Relaxed structures from a DFT study of P on Se's site in free-standing monolayer 2H-WSe2

They can include metastable forms and reference structures, such as a clean host or a free molecule. Learned potentials proposed many of the starting structures, and made any amorphous part.

A slab (PSe71W36, charge +2, net moment 1 μB), relaxed in r2SCAN+rVV10:
108
Lattice="19.7951 0 0 -9.8975 17.143 0 0 0 19" pbc="T T F"
Se 0.002 1.905 7.803
Se 3.314 1.894 7.846
Se 16.483 1.894 7.845
Se -1.646 4.779 7.845
Se 1.649 4.779 7.845
Se -8.231 16.184 7.846
Se 8.233 16.183 7.845
Se 6.606 1.903 7.857
Se 9.899 1.905 7.859
Se 13.192 1.902 7.856
Se 4.951 4.762 7.857
Se 8.25 4.762 7.86
Se 11.547 4.762 7.86
Se 14.848 4.762 7.857
Se -3.299 7.626 7.857
Se 0.002 7.632 7.854
Se 3.302 7.625 7.858
Se 6.6 7.62 7.86
Se 9.899 7.619 7.861
Se 13.198 7.619 7.86
Se -4.947 10.476 7.86
Se -1.648 10.48 7.859
Se 1.651 10.48 7.858
Se 4.95 10.476 7.86
Se 8.249 10.475 7.86
Se 11.548 10.475 7.86
Se -6.592 13.328 7.857
Se -3.295 13.331 7.858
Se 0.002 13.334 7.859
Se 3.297 13.33 7.858
Se 6.594 13.329 7.857
Se 9.899 13.333 7.856
Se -4.936 16.184 7.853
Se -1.645 16.189 7.859
Se 1.647 16.189 7.858
Se 4.94 16.184 7.854
W 0 0.002 9.504
W 9.899 0 9.528
W -1.646 2.856 9.503
W 1.649 2.858 9.504
W 4.953 2.854 9.52
W 8.25 2.856 9.528
W 11.548 2.857 9.527
W 14.844 2.852 9.519
W -3.294 5.72 9.52
W 0.002 5.726 9.518
W 3.298 5.718 9.52
W 6.599 5.714 9.527
W 9.899 5.715 9.528
W 13.199 5.714 9.526
W -4.948 8.573 9.528
W -1.649 8.575 9.525
W 1.652 8.576 9.526
W 4.95 8.573 9.528
W 8.249 8.571 9.529
W 11.549 8.571 9.529
W -6.596 11.427 9.528
W -3.297 11.429 9.528
W 0.001 11.43 9.528
W 3.3 11.428 9.528
W 6.6 11.427 9.528
W 9.898 11.43 9.526
W -8.242 14.285 9.52
W -4.944 14.284 9.525
W -1.647 14.285 9.528
W 1.65 14.285 9.528
W 4.946 14.283 9.525
W 8.245 14.285 9.52
W -6.585 17.135 9.518
W -3.294 17.141 9.525
W 3.296 17.141 9.525
W 6.59 17.137 9.518
P 0.002 1.904 10.936
Se 3.296 1.898 11.18
Se 6.599 1.903 11.193
Se 9.899 1.905 11.196
Se 13.198 1.903 11.193
Se 16.502 1.899 11.18
Se -1.641 4.76 11.18
Se 1.643 4.761 11.181
Se 4.946 4.759 11.189
Se 8.248 4.761 11.195
Se 11.55 4.762 11.195
Se 14.853 4.759 11.188
Se -3.297 7.62 11.193
Se 0.002 7.624 11.192
Se 3.299 7.619 11.193
Se 6.599 7.618 11.196
Se 9.899 7.619 11.197
Se 13.199 7.618 11.196
Se -4.947 10.476 11.196
Se -1.648 10.477 11.196
Se 1.65 10.478 11.196
Se 4.95 10.477 11.196
Se 8.25 10.477 11.196
Se 11.548 10.477 11.195
Se -6.595 13.334 11.193
Se -3.297 13.333 11.196
Se 0.002 13.334 11.196
Se 3.299 13.332 11.196
Se 6.598 13.334 11.192
Se 9.899 13.339 11.189
Se -8.244 16.198 11.18
Se -4.942 16.188 11.193
Se -1.647 16.189 11.195
Se 1.65 16.19 11.195
Se 4.946 16.188 11.192
Se 8.246 16.197 11.181

A slab (PSe71W36, charge +2, net moment 3 μB), relaxed in r2SCAN+rVV10:
108
Lattice="19.7951 0 0 -9.8975 17.143 0 0 0 19" pbc="T T F"
Se 0 1.904 7.801
Se 3.313 1.895 7.847
Se 16.482 1.893 7.847
Se -1.647 4.778 7.847
Se 1.647 4.779 7.846
Se -8.232 16.185 7.847
Se 8.232 16.183 7.847
Se 6.605 1.902 7.859
Se 9.898 1.904 7.863
Se 13.191 1.902 7.859
Se 4.949 4.762 7.857
Se 8.249 4.762 7.862
Se 11.547 4.762 7.862
Se 14.846 4.761 7.859
Se -3.3 7.625 7.859
Se 0 7.631 7.855
Se 3.301 7.626 7.859
Se 6.6 7.619 7.862
Se 9.898 7.619 7.863
Se 13.196 7.619 7.862
Se -4.948 10.476 7.862
Se -1.649 10.479 7.861
Se 1.651 10.48 7.861
Se 4.949 10.476 7.862
Se 8.248 10.475 7.862
Se 11.547 10.475 7.862
Se -6.592 13.329 7.859
Se -3.295 13.331 7.861
Se 0 13.333 7.862
Se 3.296 13.331 7.861
Se 6.593 13.328 7.859
Se 9.898 13.333 7.858
Se -4.937 16.184 7.854
Se -1.646 16.189 7.861
Se 1.646 16.189 7.861
Se 4.938 16.184 7.856
W 0 0.004 9.503
W 9.898 -0.001 9.53
W -1.645 2.853 9.504
W 1.645 2.855 9.504
W 4.952 2.853 9.521
W 8.249 2.856 9.53
W 11.547 2.857 9.53
W 14.844 2.852 9.522
W -3.297 5.719 9.521
W 0 5.727 9.519
W 3.297 5.718 9.521
W 6.597 5.713 9.528
W 9.899 5.714 9.531
W 13.199 5.713 9.529
W -4.948 8.572 9.53
W -1.649 8.575 9.527
W 1.65 8.575 9.527
W 4.95 8.572 9.53
W 8.249 8.572 9.531
W 11.548 8.572 9.531
W -6.597 11.428 9.53
W -3.298 11.428 9.53
W 0.001 11.429 9.53
W 3.299 11.429 9.53
W 6.598 11.428 9.53
W 9.897 11.43 9.528
W -8.242 14.285 9.521
W -4.945 14.284 9.527
W -1.648 14.285 9.53
W 1.649 14.285 9.53
W 4.946 14.283 9.528
W 8.243 14.285 9.521
W -6.587 17.137 9.519
W -3.295 17.141 9.527
W 3.295 17.141 9.528
W 6.588 17.136 9.519
P 0 1.904 10.941
Se 3.294 1.9 11.18
Se 6.598 1.903 11.195
Se 9.898 1.905 11.198
Se 13.198 1.903 11.196
Se 16.501 1.898 11.182
Se -1.642 4.759 11.181
Se 1.642 4.76 11.181
Se 4.943 4.759 11.191
Se 8.247 4.762 11.197
Se 11.549 4.762 11.198
Se 14.852 4.758 11.191
Se -3.297 7.619 11.195
Se 0.001 7.623 11.195
Se 3.298 7.619 11.194
Se 6.598 7.617 11.197
Se 9.898 7.619 11.198
Se 13.198 7.618 11.197
Se -4.948 10.476 11.198
Se -1.649 10.477 11.198
Se 1.65 10.477 11.198
Se 4.95 10.476 11.198
Se 8.249 10.477 11.198
Se 11.547 10.478 11.197
Se -6.597 13.335 11.195
Se -3.298 13.333 11.198
Se 0 13.333 11.199
Se 3.298 13.333 11.198
Se 6.598 13.334 11.195
Se 9.898 13.34 11.191
Se -8.245 16.199 11.18
Se -4.944 16.188 11.195
Se -1.649 16.19 11.198
Se 1.648 16.189 11.199
Se 4.945 16.187 11.195
Se 8.247 16.197 11.181

A slab (PSe71W36, charge +2, net moment 1 μB), relaxed in r2SCAN+rVV10:
108
Lattice="19.7951 0 0 -9.8975 17.143 0 0 0 19" pbc="T T F"
Se 0 1.905 7.804
Se 3.314 1.894 7.845
Se 16.482 1.894 7.846
Se -1.647 4.779 7.845
Se 1.647 4.779 7.846
Se -8.232 16.184 7.845
Se 8.233 16.184 7.847
Se 6.605 1.903 7.856
Se 9.898 1.905 7.859
Se 13.191 1.903 7.857
Se 4.949 4.763 7.857
Se 8.249 4.762 7.859
Se 11.547 4.762 7.86
Se 14.846 4.763 7.856
Se -3.301 7.625 7.857
Se 0 7.632 7.854
Se 3.301 7.626 7.856
Se 6.599 7.62 7.86
Se 9.898 7.62 7.86
Se 13.197 7.62 7.859
Se -4.948 10.477 7.859
Se -1.649 10.48 7.858
Se 1.65 10.48 7.858
Se 4.949 10.477 7.859
Se 8.248 10.476 7.86
Se 11.547 10.475 7.859
Se -6.593 13.329 7.857
Se -3.296 13.331 7.858
Se 0 13.334 7.859
Se 3.297 13.331 7.858
Se 6.593 13.329 7.857
Se 9.898 13.334 7.856
Se -4.938 16.185 7.854
Se -1.646 16.189 7.858
Se 1.646 16.189 7.858
Se 4.938 16.184 7.853
W 0.002 0.003 9.504
W 6.603 -0.001 9.525
W 9.898 0 9.527
W -1.648 2.857 9.504
W 1.649 2.855 9.503
W 4.953 2.853 9.519
W 8.249 2.857 9.527
W 11.546 2.857 9.527
W 14.844 2.854 9.52
W -3.296 5.718 9.52
W 0 5.727 9.518
W 3.297 5.72 9.52
W 6.598 5.714 9.526
W 9.898 5.715 9.528
W 13.198 5.714 9.526
W -4.949 8.573 9.527
W -1.65 8.576 9.525
W 1.651 8.575 9.525
W 4.949 8.573 9.527
W 8.248 8.571 9.528
W 11.548 8.571 9.528
W -6.598 11.428 9.527
W -3.298 11.429 9.527
W 0 11.43 9.527
W 3.299 11.429 9.528
W 6.598 11.428 9.527
W 9.898 11.431 9.526
W -8.243 14.286 9.519
W -4.944 14.283 9.525
W -1.649 14.285 9.527
W 1.649 14.285 9.527
W 4.946 14.284 9.525
W 8.243 14.285 9.52
W -6.589 17.137 9.518
W 3.295 17.141 9.525
W 6.586 17.136 9.518
P -0.001 1.905 10.937
Se 3.295 1.899 11.18
Se 6.599 1.903 11.193
Se 9.898 1.905 11.196
Se 13.197 1.903 11.193
Se 16.5 1.899 11.18
Se -1.642 4.761 11.181
Se 1.642 4.76 11.18
Se 4.944 4.759 11.188
Se 8.247 4.762 11.195
Se 11.548 4.762 11.195
Se 14.851 4.76 11.189
Se -3.298 7.62 11.192
Se 0 7.625 11.192
Se 3.298 7.62 11.193
Se 6.598 7.618 11.195
Se 9.898 7.62 11.196
Se 13.198 7.618 11.195
Se -4.948 10.477 11.196
Se -1.649 10.478 11.196
Se 1.649 10.478 11.195
Se 4.949 10.477 11.196
Se 8.249 10.477 11.195
Se 11.547 10.477 11.195
Se -6.596 13.334 11.192
Se -3.298 13.333 11.195
Se 0 13.334 11.196
Se 3.298 13.333 11.195
Se 6.597 13.334 11.193
Se 9.898 13.34 11.189
Se -8.245 16.197 11.181
Se -4.944 16.188 11.191
Se -1.648 16.19 11.195
Se 1.648 16.19 11.195
Se 4.944 16.188 11.193
Se 8.246 16.198 11.18

A slab (PSe71W36, charge +2, net moment 1 μB), relaxed in r2SCAN+rVV10:
108
Lattice="19.7951 0 0 -9.8975 17.143 0 0 0 19" pbc="T T F"
Se 0.002 1.905 7.804
Se 3.314 1.894 7.846
Se 16.484 1.894 7.845
Se -1.646 4.778 7.846
Se 1.649 4.779 7.845
Se -8.231 16.184 7.846
Se 8.233 16.183 7.845
Se 6.606 1.903 7.857
Se 9.899 1.905 7.859
Se 13.192 1.902 7.856
Se 4.951 4.762 7.856
Se 8.25 4.762 7.86
Se 11.548 4.762 7.859
Se 14.848 4.762 7.857
Se -3.299 7.626 7.857
Se 0.002 7.631 7.854
Se 3.302 7.625 7.857
Se 6.6 7.62 7.859
Se 9.899 7.619 7.86
Se 13.198 7.619 7.859
Se -4.947 10.476 7.859
Se -1.648 10.48 7.858
Se 1.651 10.48 7.858
Se 4.95 10.476 7.859
Se 8.249 10.475 7.859
Se 11.548 10.475 7.86
Se -6.592 13.328 7.857
Se -3.295 13.331 7.858
Se 0.002 13.333 7.859
Se 3.297 13.331 7.858
Se 6.595 13.329 7.857
Se 9.899 13.333 7.856
Se -4.936 16.184 7.853
Se -1.645 16.188 7.858
Se 1.647 16.189 7.858
Se 4.94 16.185 7.854
W 0 0.002 9.504
W 9.899 0 9.527
W -1.646 2.855 9.504
W 1.65 2.857 9.504
W 4.953 2.854 9.52
W 8.25 2.856 9.527
W 11.548 2.857 9.527
W 14.844 2.852 9.52
W -3.294 5.72 9.52
W 0.002 5.726 9.518
W 3.298 5.718 9.52
W 6.599 5.714 9.526
W 9.899 5.715 9.528
W 13.199 5.713 9.526
W -4.948 8.573 9.527
W -1.649 8.575 9.525
W 1.652 8.576 9.525
W 4.951 8.573 9.527
W 8.249 8.571 9.528
W 11.549 8.571 9.528
W -6.596 11.427 9.527
W -3.297 11.429 9.527
W 0.001 11.43 9.527
W 3.3 11.428 9.527
W 6.6 11.427 9.527
W 9.898 11.43 9.526
W -8.241 14.285 9.52
W -4.944 14.284 9.525
W -1.647 14.284 9.527
W 1.651 14.285 9.527
W 4.946 14.283 9.525
W 8.245 14.285 9.52
W -6.585 17.135 9.518
W -3.294 17.141 9.525
W 3.296 17.141 9.525
W 6.59 17.137 9.518
P 0.002 1.905 10.937
Se 3.296 1.898 11.18
Se 6.599 1.903 11.193
Se 9.899 1.905 11.196
Se 13.198 1.903 11.193
Se 16.502 1.899 11.18
Se -1.641 4.76 11.181
Se 1.643 4.761 11.182
Se 4.946 4.759 11.189
Se 8.248 4.761 11.195
Se 11.549 4.762 11.195
Se 14.853 4.759 11.188
Se -3.297 7.62 11.193
Se 0.002 7.625 11.192
Se 3.3 7.619 11.193
Se 6.599 7.618 11.195
Se 9.899 7.619 11.196
Se 13.199 7.618 11.195
Se -4.947 10.476 11.196
Se -1.648 10.477 11.195
Se 1.65 10.478 11.196
Se 4.95 10.477 11.196
Se 8.25 10.477 11.195
Se 11.548 10.477 11.195
Se -6.595 13.334 11.192
Se -3.297 13.333 11.195
Se 0.002 13.334 11.196
Se 3.299 13.332 11.196
Se 6.598 13.334 11.192
Se 9.899 13.339 11.189
Se -8.244 16.198 11.18
Se -4.941 16.188 11.193
Se -1.647 16.189 11.195
Se 1.649 16.189 11.195
Se 4.946 16.188 11.192
Se 8.246 16.197 11.181

A slab (PSe71W36, charge +1, net moment 2 μB), relaxed in r2SCAN+rVV10:
108
Lattice="19.7951 0 0 -9.8975 17.143 0 0 0 19" pbc="T T F"
Se 0.002 1.907 7.804
Se 3.315 1.892 7.846
Se 16.48 1.894 7.846
Se 1.645 4.78 7.848
Se -8.234 16.186 7.849
Se 8.233 16.181 7.845
Se 6.603 1.902 7.859
Se 9.899 1.906 7.862
Se 13.192 1.9 7.859
Se -1.645 4.775 7.851
Se 4.951 4.763 7.857
Se 8.25 4.76 7.862
Se 11.546 4.762 7.862
Se 14.849 4.763 7.86
Se -3.302 7.625 7.859
Se 0.001 7.634 7.854
Se 3.302 7.623 7.859
Se 6.598 7.619 7.862
Se 9.9 7.621 7.863
Se 13.198 7.617 7.863
Se -4.947 10.477 7.862
Se -1.648 10.477 7.861
Se 1.649 10.48 7.861
Se 4.95 10.478 7.861
Se 8.25 10.474 7.862
Se 11.546 10.477 7.863
Se -6.591 13.327 7.859
Se -3.297 13.331 7.861
Se 0.002 13.335 7.862
Se 3.297 13.329 7.86
Se 6.591 13.328 7.858
Se 9.9 13.336 7.86
Se -4.936 16.185 7.855
Se -1.645 16.187 7.86
Se 1.644 16.189 7.86
Se 4.94 16.185 7.856
W -0.004 0.005 9.503
W 9.896 0.001 9.528
W 18.146 2.848 9.505
W 1.652 2.856 9.504
W 4.95 2.856 9.519
W 8.248 2.854 9.528
W 11.55 2.857 9.528
W 14.843 2.854 9.521
W -3.294 5.72 9.521
W -0.001 5.733 9.519
W 3.298 5.715 9.52
W 6.6 5.713 9.526
W 9.897 5.717 9.529
W 13.198 5.71 9.527
W -4.949 8.574 9.529
W -1.65 8.572 9.526
W 1.652 8.575 9.526
W 4.948 8.574 9.528
W 8.248 8.569 9.529
W 11.551 8.572 9.529
W -6.597 11.426 9.529
W -3.296 11.428 9.529
W 0 11.432 9.528
W 3.299 11.426 9.528
W 6.601 11.428 9.528
W 9.896 11.433 9.527
W -8.237 14.287 9.52
W -4.946 14.285 9.526
W -1.649 14.283 9.528
W 1.652 14.286 9.528
W 4.944 14.284 9.525
W 8.241 14.283 9.52
W -6.586 17.135 9.518
W -3.292 17.14 9.525
W 3.294 17.138 9.526
W 6.593 17.138 9.517
P 0.004 1.909 10.935
Se 3.297 1.897 11.179
Se 6.596 1.903 11.191
Se 9.899 1.906 11.194
Se 13.198 1.9 11.192
Se 16.498 1.897 11.181
Se -1.64 4.757 11.178
Se 1.641 4.762 11.179
Se 4.946 4.76 11.188
Se 8.248 4.76 11.194
Se 11.547 4.762 11.194
Se 14.854 4.759 11.189
Se -3.299 7.619 11.193
Se 0.002 7.627 11.193
Se 3.3 7.617 11.191
Se 6.596 7.618 11.194
Se 9.899 7.621 11.195
Se 13.199 7.616 11.195
Se -4.947 10.477 11.196
Se -1.648 10.475 11.195
Se 1.649 10.477 11.195
Se 4.951 10.477 11.195
Se 8.25 10.476 11.194
Se 11.545 10.479 11.194
Se -6.595 13.333 11.193
Se -3.299 13.333 11.195
Se 0.002 13.335 11.195
Se 3.299 13.331 11.195
Se 6.595 13.334 11.192
Se 9.899 13.342 11.187
Se -8.247 16.2 11.177
Se -4.942 16.189 11.192
Se -1.647 16.188 11.195
Se 1.647 16.19 11.195
Se 4.947 16.189 11.19
Se 8.248 16.196 11.179

A slab (PSe71W36, charge +1), relaxed in r2SCAN+rVV10:
108
Lattice="19.7951 0 0 -9.8975 17.143 0 0 0 19" pbc="T T F"
Se 0 1.912 7.786
Se 3.319 1.899 7.834
Se 16.477 1.899 7.835
Se 6.603 1.902 7.87
Se 9.898 1.906 7.872
Se 13.193 1.902 7.87
Se -1.642 4.762 7.87
Se 1.643 4.762 7.87
Se 4.954 4.77 7.862
Se 8.253 4.763 7.871
Se 11.542 4.763 7.87
Se 14.841 4.77 7.862
Se -3.3 7.62 7.872
Se 0 7.632 7.862
Se 3.301 7.62 7.872
Se 6.596 7.621 7.875
Se 9.898 7.624 7.876
Se 13.2 7.621 7.875
Se -4.949 10.48 7.878
Se -1.647 10.475 7.878
Se 1.647 10.475 7.878
Se 4.949 10.48 7.878
Se 8.25 10.476 7.876
Se 11.546 10.476 7.876
Se -6.587 13.327 7.863
Se -3.297 13.329 7.874
Se 0 13.334 7.876
Se 3.298 13.329 7.874
Se 6.588 13.327 7.863
Se 9.898 13.34 7.873
Se -8.243 16.187 7.858
Se -4.941 16.188 7.867
Se -1.643 16.185 7.867
Se 1.643 16.185 7.867
Se 4.942 16.188 7.867
Se 8.245 16.187 7.857
W 3.295 0.013 9.516
W 9.898 -0.001 9.538
W 16.501 0.013 9.516
W 0.001 0.073 9.502
W 1.645 2.803 9.502
W 18.151 2.803 9.502
W 4.941 2.865 9.523
W 8.247 2.858 9.536
W 11.549 2.858 9.536
W 14.855 2.865 9.523
W 0 5.741 9.532
W 3.3 5.709 9.53
W 6.603 5.711 9.537
W 9.898 5.719 9.54
W 13.192 5.711 9.537
W 16.496 5.708 9.53
W -4.946 8.575 9.542
W -1.649 8.564 9.54
W 1.649 8.564 9.54
W 4.947 8.575 9.542
W 8.244 8.572 9.543
W 11.551 8.572 9.543
W -6.603 11.433 9.542
W -3.295 11.427 9.543
W 0 11.432 9.544
W 3.296 11.427 9.543
W 6.604 11.433 9.542
W 9.898 11.436 9.54
W -8.228 14.283 9.529
W -4.949 14.285 9.536
W -1.652 14.286 9.541
W 1.653 14.286 9.541
W 4.95 14.285 9.536
W 8.228 14.283 9.529
W -3.287 17.136 9.534
W 3.288 17.136 9.534
P 0 1.919 11.07
Se 3.286 1.907 11.193
Se 6.589 1.904 11.194
Se 9.898 1.906 11.203
Se 13.207 1.904 11.194
Se 16.51 1.906 11.193
Se -1.635 4.724 11.173
Se 1.636 4.724 11.173
Se 4.946 4.759 11.198
Se 8.25 4.76 11.206
Se 11.546 4.76 11.206
Se 14.85 4.759 11.198
Se -3.298 7.608 11.205
Se 0 7.62 11.214
Se 3.299 7.608 11.205
Se 6.595 7.615 11.206
Se 9.898 7.622 11.208
Se 13.201 7.615 11.206
Se -4.95 10.48 11.208
Se -1.647 10.471 11.208
Se 1.648 10.471 11.208
Se 4.951 10.48 11.208
Se 8.252 10.479 11.208
Se 11.544 10.479 11.208
Se -6.594 13.339 11.21
Se -3.301 13.334 11.207
Se 0 13.338 11.208
Se 3.302 13.334 11.207
Se 6.595 13.339 11.21
Se 9.898 13.353 11.194
Se -8.263 16.217 11.175
Se -4.956 16.201 11.191
Se -1.647 16.19 11.208
Se 1.648 16.19 11.208
Se 4.957 16.201 11.191
Se 8.264 16.217 11.174

A slab (PSe71W36, net moment 1 μB), relaxed in r2SCAN+rVV10:
108
Lattice="19.7951 0 0 -9.8975 17.143 0 0 0 19" pbc="T T F"
Se 0 1.904 7.805
Se 3.314 1.894 7.848
Se 16.482 1.893 7.849
Se -1.646 4.779 7.848
Se 1.647 4.78 7.849
Se -8.231 16.184 7.849
Se 8.231 16.183 7.849
Se 6.605 1.902 7.861
Se 9.898 1.904 7.865
Se 13.191 1.901 7.861
Se 4.948 4.762 7.861
Se 8.249 4.762 7.865
Se 11.547 4.761 7.865
Se 14.847 4.761 7.861
Se -3.299 7.625 7.861
Se 0 7.632 7.857
Se 3.301 7.626 7.861
Se 6.599 7.619 7.865
Se 9.898 7.619 7.865
Se 13.197 7.619 7.865
Se -4.948 10.476 7.864
Se -1.649 10.48 7.863
Se 1.651 10.48 7.863
Se 4.949 10.476 7.865
Se 8.248 10.475 7.864
Se 11.547 10.476 7.864
Se -6.592 13.328 7.861
Se -3.295 13.331 7.863
Se 0 13.333 7.864
Se 3.296 13.331 7.863
Se 6.593 13.328 7.861
Se 9.898 13.334 7.86
Se -4.937 16.184 7.856
Se -1.646 16.188 7.863
Se 1.646 16.188 7.863
Se 4.938 16.183 7.857
W 0.001 0.002 9.503
W 9.897 -0.001 9.53
W -1.648 2.855 9.504
W 1.647 2.856 9.504
W 4.953 2.853 9.52
W 8.249 2.856 9.529
W 11.547 2.856 9.529
W 14.844 2.852 9.521
W -3.297 5.718 9.521
W 0 5.728 9.518
W 3.297 5.719 9.521
W 6.597 5.713 9.528
W 9.898 5.714 9.53
W 13.199 5.713 9.528
W -4.948 8.572 9.529
W -1.649 8.575 9.527
W 1.65 8.576 9.527
W 4.949 8.572 9.529
W 8.249 8.571 9.53
W 11.548 8.571 9.53
W -6.597 11.428 9.529
W -3.298 11.428 9.529
W 0.001 11.429 9.53
W 3.299 11.429 9.53
W 6.598 11.428 9.529
W 9.898 11.43 9.528
W -8.242 14.285 9.52
W -4.944 14.283 9.526
W -1.648 14.285 9.53
W 1.649 14.285 9.53
W 4.946 14.282 9.527
W 8.243 14.284 9.521
W -6.586 17.137 9.518
W -3.295 17.141 9.527
W 3.296 17.14 9.527
W 6.587 17.136 9.518
P 0 1.904 10.932
Se 3.295 1.899 11.177
Se 6.598 1.903 11.192
Se 9.898 1.905 11.195
Se 13.198 1.902 11.192
Se 16.502 1.898 11.178
Se -1.641 4.76 11.178
Se 1.641 4.761 11.177
Se 4.943 4.759 11.187
Se 8.247 4.761 11.194
Se 11.549 4.761 11.194
Se 14.853 4.758 11.187
Se -3.297 7.619 11.191
Se 0 7.624 11.191
Se 3.298 7.619 11.192
Se 6.598 7.618 11.194
Se 9.898 7.619 11.195
Se 13.199 7.618 11.194
Se -4.948 10.476 11.194
Se -1.649 10.477 11.194
Se 1.65 10.477 11.195
Se 4.949 10.476 11.195
Se 8.249 10.477 11.194
Se 11.547 10.478 11.194
Se -6.596 13.335 11.191
Se -3.298 13.332 11.195
Se 0 13.333 11.195
Se 3.298 13.333 11.195
Se 6.598 13.334 11.192
Se 9.898 13.34 11.188
Se -8.245 16.198 11.176
Se -4.944 16.188 11.191
Se -1.649 16.19 11.195
Se 1.648 16.189 11.195
Se 4.944 16.187 11.192
Se 8.246 16.198 11.177

A slab (PSe71W36, net moment 1 μB), relaxed in r2SCAN+rVV10:
108
Lattice="19.7951 0 0 -9.8975 17.143 0 0 0 19" pbc="T T F"
Se 0.001 1.904 7.806
Se 3.314 1.893 7.849
Se 16.482 1.893 7.848
Se -1.646 4.779 7.848
Se 1.648 4.779 7.849
Se -8.231 16.184 7.849
Se 8.232 16.184 7.848
Se 6.605 1.902 7.86
Se 9.898 1.904 7.863
Se 13.191 1.902 7.859
Se 4.949 4.761 7.86
Se 8.249 4.762 7.863
Se 11.547 4.762 7.863
Se 14.847 4.761 7.859
Se -3.3 7.625 7.86
Se 0.001 7.631 7.857
Se 3.301 7.625 7.86
Se 6.599 7.619 7.863
Se 9.898 7.619 7.864
Se 13.197 7.619 7.863
Se -4.948 10.476 7.863
Se -1.649 10.48 7.862
Se 1.65 10.48 7.862
Se 4.949 10.476 7.863
Se 8.249 10.476 7.863
Se 11.548 10.476 7.863
Se -6.593 13.329 7.86
Se -3.296 13.331 7.862
Se 0 13.333 7.863
Se 3.296 13.331 7.861
Se 6.594 13.329 7.86
Se 9.898 13.334 7.86
Se -4.937 16.184 7.857
Se -1.646 16.188 7.862
Se 1.646 16.188 7.861
Se 4.938 16.184 7.856
W 0.001 0.001 9.504
W 9.898 -0.001 9.528
W -1.648 2.856 9.504
W 1.649 2.856 9.504
W 4.953 2.852 9.52
W 8.249 2.856 9.528
W 11.547 2.856 9.527
W 14.843 2.852 9.52
W -3.296 5.719 9.52
W 0.001 5.727 9.518
W 3.297 5.719 9.52
W 6.597 5.713 9.526
W 9.898 5.714 9.528
W 13.199 5.713 9.526
W -4.948 8.572 9.528
W -1.649 8.576 9.526
W 1.65 8.576 9.526
W 4.949 8.572 9.527
W 8.248 8.571 9.528
W 11.548 8.571 9.528
W -6.597 11.428 9.528
W -3.298 11.428 9.528
W 0.001 11.429 9.528
W 3.299 11.428 9.528
W 6.598 11.428 9.527
W 9.898 11.43 9.527
W -8.242 14.285 9.521
W -4.944 14.283 9.526
W -1.648 14.285 9.528
W 1.649 14.285 9.528
W 4.945 14.283 9.525
W 8.243 14.285 9.52
W -6.586 17.136 9.518
W -3.295 17.141 9.526
W 3.295 17.141 9.525
W 6.587 17.136 9.517
P 0 1.904 10.93
Se 3.295 1.898 11.178
Se 6.599 1.903 11.191
Se 9.898 1.904 11.193
Se 13.198 1.902 11.19
Se 16.501 1.898 11.177
Se -1.641 4.76 11.178
Se 1.642 4.76 11.178
Se 4.944 4.758 11.187
Se 8.247 4.761 11.192
Se 11.549 4.761 11.192
Se 14.853 4.758 11.186
Se -3.297 7.619 11.191
Se 0.001 7.624 11.19
Se 3.298 7.619 11.191
Se 6.598 7.617 11.192
Se 9.898 7.619 11.193
Se 13.198 7.617 11.192
Se -4.948 10.476 11.194
Se -1.649 10.477 11.193
Se 1.65 10.477 11.193
Se 4.949 10.476 11.193
Se 8.249 10.477 11.192
Se 11.547 10.477 11.193
Se -6.597 13.334 11.191
Se -3.297 13.332 11.194
Se 0.001 13.333 11.194
Se 3.298 13.332 11.193
Se 6.597 13.334 11.19
Se 9.898 13.34 11.187
Se -8.245 16.198 11.178
Se -4.943 16.188 11.19
Se -1.648 16.189 11.193
Se 1.649 16.189 11.193
Se 4.944 16.187 11.189
Se 8.245 16.198 11.177
